Relaxed surfaces of HfSiO4 (I41/amd)

Miller indices refer to the conventional cell with roughly a = 6.6 Å, c = 6.0 Å. A slab's termination, or an adsorbate's site, needn't be the most stable one. Unless it was free, the lattice is the bulk crystal's, which may come from another functional.

A (100) slab (8 Hf, 32 O and 8 Si atoms), relaxed in r2SCAN+rVV10:
48
Lattice="5.9659 0 0 0 6.5652 0 0 0 27.2761" pbc="T T F"
O 0.502 1.641 7.542
O 5.464 4.924 7.542
O 4.107 0.459 8.593
Si 5.256 1.641 8.595
O 4.107 2.824 8.593
O 1.859 3.741 8.593
Si 0.71 4.924 8.595
O 1.859 6.107 8.593
Hf 2.175 1.641 8.766
Hf 3.791 4.924 8.766
O 0.27 1.641 9.942
O 5.696 4.924 9.942
O 2.627 1.641 10.788
O 3.339 4.924 10.788
O 4.792 0.424 11.997
Hf 0.725 1.641 11.994
Si 3.722 1.641 11.997
O 4.792 2.859 11.997
O 1.174 3.706 11.997
Si 2.244 4.924 11.997
Hf 5.241 4.924 11.994
O 1.174 6.141 11.997
O 2.655 1.641 13.213
O 3.311 4.924 13.213
O 0.328 1.641 14.063
O 5.638 4.924 14.063
O 4.157 0.424 15.279
Hf 2.258 1.641 15.282
Si 5.227 1.641 15.279
O 4.157 2.859 15.279
O 1.809 3.706 15.279
Si 0.739 4.924 15.279
Hf 3.708 4.924 15.282
O 1.809 6.141 15.279
O 0.356 1.641 16.489
O 5.61 4.924 16.489
O 2.713 1.641 17.334
O 3.252 4.924 17.334
Hf 0.808 1.641 18.51
Hf 5.158 4.924 18.51
O 4.842 0.459 18.683
Si 3.693 1.641 18.681
O 4.842 2.824 18.683
O 1.124 3.741 18.683
Si 2.273 4.924 18.681
O 1.124 6.107 18.683
O 2.481 1.641 19.734
O 3.485 4.924 19.734

A (310) slab (10 Hf, 40 O and 10 Si atoms), relaxed in r2SCAN+rVV10:
60
Lattice="5.9659 0 0 -2.983 10.3805 0 0 0 26.6461" pbc="T T F"
O 2.387 9.721 7.534
O 2.031 0.402 8.054
Si -2.263 9.898 8.498
O 3.421 6.3 8.569
Hf 0.71 9.777 8.732
O -1.265 8.624 8.946
O 1.075 7.792 9.152
Si 2.227 6.67 9.568
O 2.453 3.224 9.653
Hf -0.881 6.732 9.729
O 2.734 10.319 9.802
O 1.079 5.566 9.954
O -1.151 4.688 10.241
O 3.309 0.104 10.62
Si 3.67 3.58 10.637
Hf 0.785 3.653 10.804
O 3.198 7.1 10.845
O 4.813 2.444 10.986
O 1.153 1.671 11.459
O -0.385 7.387 11.637
Hf 5.237 0.52 11.75
Si 2.233 0.508 11.782
O 2.719 4.043 11.909
O -1.82 9.728 12.161
O 1.78 8.925 12.387
O 0.356 4.303 12.707
Si 0.716 7.768 12.779
Hf 3.669 7.78 12.789
O 3.326 0.907 12.908
O 1.788 6.619 13.178
O 4.178 5.838 13.468
O 5.623 1.17 13.738
Si -0.716 4.688 13.868
Hf 2.297 4.677 13.857
O -0.356 8.154 13.939
O 4.186 3.531 14.259
O 1.82 2.729 14.485
O 3.247 8.414 14.737
Si 0.75 1.568 14.864
Hf 3.712 1.556 14.896
O 0.385 5.07 15.009
O 1.83 0.405 15.187
O 1.153 10.013 15.66
O 2.767 5.357 15.801
Hf -0.785 8.804 15.842
O -0.326 1.972 16.026
Si 2.295 8.876 16.009
O 1.151 7.769 16.405
O -1.079 6.891 16.692
O 3.232 2.137 16.844
Hf 0.881 5.725 16.917
O -2.453 9.233 16.993
Si 3.739 5.786 17.078
O -1.075 4.665 17.495
O 1.265 3.833 17.7
Hf -0.71 2.68 17.914
Si 2.263 2.558 18.148
O 2.545 6.156 18.077
O 0.952 1.674 18.592
O 3.579 2.736 19.112

A (110) slab (6 Hf, 24 O and 6 Si atoms), relaxed in r2SCAN+rVV10:
36
Lattice="5.5181 0 0 -2.293 5.0191 0 0 0 28.3228" pbc="T T F"
O -0.183 2.995 7.423
O 2.261 4.534 7.423
Si 1.039 3.764 8.204
Hf -0.573 1.255 8.455
O 3.054 0.096 9.159
O 1.318 2.414 9.159
O 0.415 0.127 9.848
O 3.957 2.383 9.848
Hf 2.186 1.255 10.668
Si -1.72 3.764 10.696
O 2.5 3.325 11.548
O -0.421 4.203 11.548
O 3.646 0.81 12.133
O 0.725 1.699 12.133
Si -0.573 1.255 12.998
Hf 1.039 3.764 13.002
O -0.716 2.621 13.86
O 2.794 4.908 13.86
O 2.043 2.621 14.463
O 0.035 4.908 14.463
Si 2.186 1.255 15.325
Hf -1.72 3.764 15.321
O 0.887 0.81 16.19
O 3.484 1.699 16.19
O -0.259 3.325 16.775
O 2.338 4.203 16.775
Si 1.039 3.764 17.627
Hf -0.573 1.255 17.655
O 3.174 0.127 18.475
O 1.198 2.383 18.475
O 0.295 0.096 19.163
O 4.077 2.414 19.163
Hf 2.186 1.255 19.868
Si -1.72 3.764 20.119
O 2.576 2.995 20.9
O -0.498 4.534 20.9
